Relaxed structures from a DFT study of perovskite SrTiO3; (001) film at +1% biaxial strain

They can include metastable forms, forms that only their symmetry keeps from distorting, and reference structures, such as a clean host or a free molecule. Many lattices were held, and may come from another functional. Learned potentials proposed many of the starting structures, and made any amorphous part.

A crystal, started in the perovskite structure (SrTiO3), relaxed in PBEsol while clamped as a (001) film:
{"group": "Cm", "cell": {"a": 7.863, "b": 7.715, "c": 5.56, "beta": 135.0}, "sites": [["O", "2a", 0.0341, 0.5, 0.513], ["O", "2a", 0.4665, 0.5, 0.446], ["O", "4b", 0.249, 0.2332, 0.9817], ["O", "4b", 0.2516, 0.2329, 0.4843], ["Sr", "2a", 0.0007, 0.5, 0.0013], ["Sr", "2a", 0.4997, 0.5, 0.0004], ["Ti", "4b", 0.0002, 0.25, 0.5048]]}

A crystal, started in the perovskite structure (SrTiO3), relaxed in LDA while clamped as a (001) film:
{"group": "Cm", "cell": {"a": 7.784, "b": 7.648, "c": 5.504, "beta": 135.0}, "sites": [["O", "2a", 0.037, 0.5, 0.5183], ["O", "2a", 0.4636, 0.5, 0.4453], ["O", "4b", 0.2496, 0.2316, 0.9846], ["O", "4b", 0.251, 0.2313, 0.4859], ["Sr", "2a", 0.0001, 0.5, 0.9978], ["Sr", "2a", 0.0003, 0, 0.9981], ["Ti", "4b", 0.0002, 0.25, 0.5008]]}
